Relaxed structures: P-6m2 TaN(11-20) on Pnma TlAgTe(001)

3 cells of TaN(11-20) on 1 of TlAgTe(001), with [1-100] along [010]; the film is strained by +0.9% and −3.9% in the plane and +1.1% along its normal. The learned potential PET-MAD placed the film on the substrate, for up to three pairs of terminations. DFT then relaxed up to 6 Å on each side of the interface, with the rest of the substrate held and the rest of the film rigid, and the same atoms of each slab alone.

The interface (12 Ag, 24 N, 24 Ta, 12 Te and 12 Tl atoms), relaxed in r2SCAN+rVV10:
84
Lattice="4.8758 0 0 0 8.7247 0 0 0 48" pbc="T T F"
Tl 3.662 4.638 6.677
Te 1.222 6.618 7.427
Ag 1.227 0.522 8.349
Ag 3.66 7.45 8.908
Te 3.664 1.776 8.973
Tl 1.224 4.191 9.78
Tl 1.219 8.491 11.175
Te 3.657 6 11.416
Ag 3.658 2.845 11.591
Ag 1.219 5.788 12.919
Te 1.219 2.749 13.096
Tl 3.657 0.109 13.646
Tl 3.657 4.471 14.829
Te 1.219 7.111 15.379
Ag 1.219 1.425 15.556
Ag 3.657 7.299 16.834
Te 3.657 1.614 17.011
Tl 1.219 4.254 17.561
Tl 1.219 8.616 18.744
Te 3.657 5.976 19.294
Ag 3.657 2.937 19.471
Ag 1.219 5.788 20.749
Te 1.219 2.749 20.926
Tl 3.657 0.109 21.477
Tl 3.657 4.471 22.659
Te 1.219 7.111 23.21
Ag 1.219 1.425 23.386
Ag 3.607 7.285 24.705
Te 3.677 1.584 24.86
Tl 1.386 4.299 25.268
Tl 0.959 8.503 26.54
Te 3.863 5.786 27.041
Ag 4.146 2.816 27.321
Ag 1.55 5.894 28.693
Te 1.663 2.874 28.771
Tl 3.077 8.573 28.984
Ta 0.872 1.443 31.088
Ta 0.853 4.401 31.068
Ta 0.864 7.263 31.103
N 4.273 0.011 31.245
N 4.276 2.927 31.245
N 4.259 5.828 31.241
N 1.75 0.015 32.542
Ta 3.389 1.47 32.534
N 1.749 2.915 32.523
Ta 3.389 4.369 32.529
N 1.744 5.82 32.53
Ta 3.376 7.277 32.535
N 4.174 0.009 34.047
Ta 0.939 1.465 34.032
N 4.174 2.919 34.043
Ta 0.936 4.371 34.029
N 4.171 5.826 34.044
Ta 0.935 7.281 34.034
N 1.741 0.011 35.516
Ta 3.373 1.464 35.508
N 1.742 2.919 35.516
Ta 3.371 4.373 35.507
N 1.74 5.826 35.515
Ta 3.372 7.281 35.508
N 4.183 0.009 36.994
Ta 0.933 1.465 36.999
N 4.183 2.918 36.994
Ta 0.933 4.374 36.999
N 4.183 5.826 36.994
Ta 0.933 7.282 36.999
N 1.737 0.009 38.451
Ta 3.368 1.464 38.466
N 1.737 2.917 38.451
Ta 3.368 4.373 38.466
N 1.737 5.826 38.451
Ta 3.368 7.281 38.466
N 4.169 0.009 39.971
Ta 0.941 1.466 39.984
N 4.169 2.918 39.971
Ta 0.941 4.375 39.984
N 4.169 5.826 39.971
Ta 0.941 7.283 39.984
N 1.803 0.011 41.3
N 1.803 2.919 41.3
N 1.803 5.828 41.3
Ta 3.263 1.466 41.351
Ta 3.263 4.375 41.351
Ta 3.263 7.283 41.351

The strained slab of P-6m2 TaN(11-20) alone (24 N and 24 Ta atoms), relaxed in r2SCAN+rVV10:
48
Lattice="4.8758 0 0 0 8.7247 0 0 0 24" pbc="T T F"
N 4.3 0.023 6.943
Ta 0.861 1.478 6.89
N 4.3 2.932 6.943
Ta 0.861 4.386 6.89
N 4.3 5.84 6.943
Ta 0.861 7.294 6.89
N 1.769 0.023 8.276
Ta 3.397 1.477 8.273
N 1.769 2.931 8.276
Ta 3.397 4.386 8.273
N 1.769 5.84 8.276
Ta 3.397 7.294 8.273
N 4.184 0.023 9.785
Ta 0.948 1.478 9.777
N 4.184 2.932 9.785
Ta 0.948 4.386 9.777
N 4.184 5.84 9.785
Ta 0.948 7.294 9.777
N 1.751 0.023 11.259
Ta 3.382 1.477 11.252
N 1.751 2.932 11.259
Ta 3.382 4.386 11.252
N 1.751 5.84 11.259
Ta 3.382 7.294 11.252
N 4.193 0.022 12.739
Ta 0.943 1.478 12.744
N 4.193 2.93 12.739
Ta 0.943 4.386 12.744
N 4.193 5.839 12.739
Ta 0.943 7.295 12.744
N 1.747 0.022 14.196
Ta 3.377 1.477 14.211
N 1.747 2.93 14.196
Ta 3.377 4.385 14.211
N 1.747 5.838 14.196
Ta 3.377 7.294 14.211
N 4.179 0.022 15.717
Ta 0.951 1.479 15.729
N 4.179 2.93 15.717
Ta 0.951 4.387 15.729
N 4.179 5.838 15.717
Ta 0.951 7.295 15.729
N 1.812 0.024 17.045
N 1.812 2.932 17.045
N 1.812 5.84 17.045
Ta 3.273 1.479 17.096
Ta 3.273 4.387 17.096
Ta 3.273 7.295 17.096

The interface (12 Ag, 24 N, 24 Ta, 12 Te and 12 Tl atoms), relaxed in r2SCAN+rVV10:
84
Lattice="4.8758 0 0 0 8.7247 0 0 0 50.4" pbc="T T F"
Tl 3.663 8.51 7.547
Te 1.213 6.732 8.818
Ag 1.232 0.528 9.971
Te 3.67 1.778 10.55
Ag 3.654 7.396 10.499
Tl 1.225 4.249 11.085
Tl 1.218 8.497 12.768
Te 3.657 5.95 12.927
Ag 3.657 2.882 13.151
Ag 1.219 5.788 14.441
Te 1.219 2.749 14.618
Tl 3.657 0.109 15.168
Tl 3.657 4.471 16.351
Te 1.219 7.111 16.901
Ag 1.219 1.425 17.078
Ag 3.657 7.299 18.356
Te 3.657 1.614 18.533
Tl 1.219 4.254 19.083
Tl 1.219 8.616 20.266
Te 3.657 5.976 20.816
Ag 3.657 2.937 20.993
Ag 1.219 5.788 22.271
Te 1.219 2.749 22.448
Tl 3.657 0.109 22.998
Tl 3.657 4.471 24.181
Te 1.219 7.111 24.731
Ag 1.219 1.425 24.908
Ag 3.607 7.28 26.227
Te 3.678 1.58 26.384
Tl 1.39 4.296 26.792
Tl 0.963 8.499 28.063
Te 3.869 5.782 28.564
Ag 4.148 2.815 28.844
Ag 1.561 5.887 30.224
Te 1.664 2.867 30.297
Tl 3.079 8.568 30.51
Ta 0.873 1.435 32.615
Ta 0.854 4.393 32.595
Ta 0.865 7.255 32.63
N 4.274 0.003 32.772
N 4.277 2.919 32.772
N 4.26 5.819 32.767
N 1.75 2.906 34.05
N 1.75 0.007 34.068
Ta 3.39 1.461 34.061
Ta 3.39 4.361 34.056
N 1.745 5.811 34.057
Ta 3.377 7.268 34.062
N 4.175 0.001 35.574
Ta 0.939 1.456 35.559
N 4.175 2.911 35.57
Ta 0.937 4.363 35.556
N 4.172 5.818 35.571
Ta 0.936 7.272 35.561
N 1.742 0.003 37.043
Ta 3.374 1.456 37.035
N 1.743 2.911 37.043
Ta 3.372 4.365 37.034
N 1.741 5.818 37.042
Ta 3.372 7.273 37.035
N 4.184 0.001 38.521
Ta 0.934 1.457 38.526
N 4.184 2.909 38.521
Ta 0.934 4.365 38.526
N 4.184 5.817 38.521
Ta 0.934 7.273 38.526
N 1.738 0.001 39.978
Ta 3.368 1.456 39.993
N 1.738 2.909 39.978
Ta 3.368 4.364 39.993
N 1.738 5.817 39.978
Ta 3.368 7.272 39.993
N 4.17 0.001 41.499
Ta 0.942 1.458 41.511
N 4.17 2.909 41.499
Ta 0.942 4.366 41.511
N 4.17 5.817 41.499
Ta 0.942 7.274 41.511
N 1.803 0.003 42.827
N 1.803 2.911 42.827
N 1.803 5.819 42.827
Ta 3.263 1.458 42.878
Ta 3.263 4.366 42.878
Ta 3.263 7.274 42.878

The interface (12 Ag, 24 N, 24 Ta, 12 Te and 12 Tl atoms), relaxed in r2SCAN+rVV10:
84
Lattice="4.8758 0 0 0 8.7247 0 0 0 48" pbc="T T F"
Te 1.225 2.64 6.696
Tl 3.666 0.351 7.063
Ag 1.222 5.164 7.488
Tl 3.662 4.111 8.82
Te 1.218 7.284 9.057
Ag 1.221 1.593 9.291
Ag 3.657 7.188 10.495
Te 3.659 1.508 10.821
Tl 1.223 4.301 11.387
Tl 1.219 8.616 12.492
Te 3.657 5.976 13.042
Ag 3.657 2.937 13.219
Ag 1.219 5.788 14.497
Te 1.219 2.749 14.674
Tl 3.657 0.109 15.224
Tl 3.657 4.471 16.407
Te 1.219 7.111 16.957
Ag 1.219 1.425 17.134
Ag 3.657 7.299 18.412
Te 3.657 1.614 18.589
Tl 1.219 4.254 19.14
Tl 1.219 8.616 20.322
Te 3.657 5.976 20.873
Ag 3.657 2.937 21.049
Ag 1.219 5.788 22.328
Te 1.219 2.749 22.504
Tl 3.657 0.109 23.055
Tl 3.676 4.501 24.183
Ag 1.244 1.267 24.886
Te 1.143 7.001 24.89
Te 3.688 1.69 26.24
Ag 3.534 7.516 26.29
Tl 1.44 4.234 26.956
Ag 3.847 2.918 28.712
Te 4.013 5.955 28.711
Tl 0.488 0.279 28.846
Ta 3.221 4.394 31.035
Ta 3.215 1.508 31.084
Ta 3.214 7.343 31.059
N 1.748 0.042 31.224
N 1.747 2.969 31.213
N 1.751 5.861 31.224
N 4.104 0.051 32.508
Ta 0.862 1.511 32.514
N 4.105 2.968 32.502
Ta 0.876 4.421 32.504
N 4.106 5.872 32.495
Ta 0.869 7.319 32.511
N 1.655 0.054 34.022
Ta 3.293 1.508 34.01
N 1.655 2.962 34.019
Ta 3.296 4.417 34.002
N 1.657 5.869 34.019
Ta 3.295 7.322 34.006
N 4.098 0.053 35.492
Ta 0.854 1.508 35.484
N 4.098 2.963 35.49
Ta 0.854 4.415 35.481
N 4.099 5.869 35.49
Ta 0.854 7.324 35.483
N 1.665 0.052 36.969
Ta 3.291 1.508 36.974
N 1.665 2.961 36.969
Ta 3.291 4.417 36.974
N 1.665 5.869 36.969
Ta 3.291 7.325 36.974
N 4.095 0.052 38.426
Ta 0.85 1.507 38.441
N 4.095 2.96 38.426
Ta 0.85 4.416 38.441
N 4.095 5.869 38.426
Ta 0.85 7.324 38.441
N 1.651 0.052 39.947
N 1.651 2.96 39.947
N 1.651 5.869 39.947
Ta 3.299 1.509 39.959
Ta 3.299 4.417 39.959
Ta 3.299 7.326 39.959
N 4.16 0.054 41.275
Ta 0.745 1.509 41.327
N 4.16 2.962 41.275
Ta 0.745 4.418 41.327
N 4.16 5.87 41.275
Ta 0.745 7.326 41.327
